Relaxed surfaces of NiAs2 (Pnnm)

Miller indices refer to the conventional cell with roughly a = 4.8 Å, b = 5.8 Å, c = 3.5 Å. A slab's termination, or an adsorbate's site, needn't be the most stable one. Unless it was free, the lattice is the bulk crystal's, which may come from another functional.

A (101) slab with H added as an adsorbate (As12HNi6), relaxed in RPBE with the first 10 atoms held:
19
Lattice="5.869 0 0 0 6.0166 0 0 0 20.99" pbc="T T F"
As 5.049 0.888 5.994
As 3.754 3.896 5.994
Ni 5.827 2.993 6.702
Ni 2.976 6.001 6.702
As 2.19 2.189 6.904
As 0.744 5.197 6.904
As 5.065 2.262 8.754
As 3.739 5.27 8.754
Ni 2.935 1.43 9.245
Ni 0 4.438 9.245
As 0.803 0.583 9.73
As 2.144 3.618 9.739
As 5.088 4.063 11.612
As 3.698 1.01 11.682
Ni 0.049 0.216 11.933
Ni 2.898 3.246 11.922
As 0.801 2.367 12.56
As 2.118 5.35 12.632
H 0.539 2.621 14.058
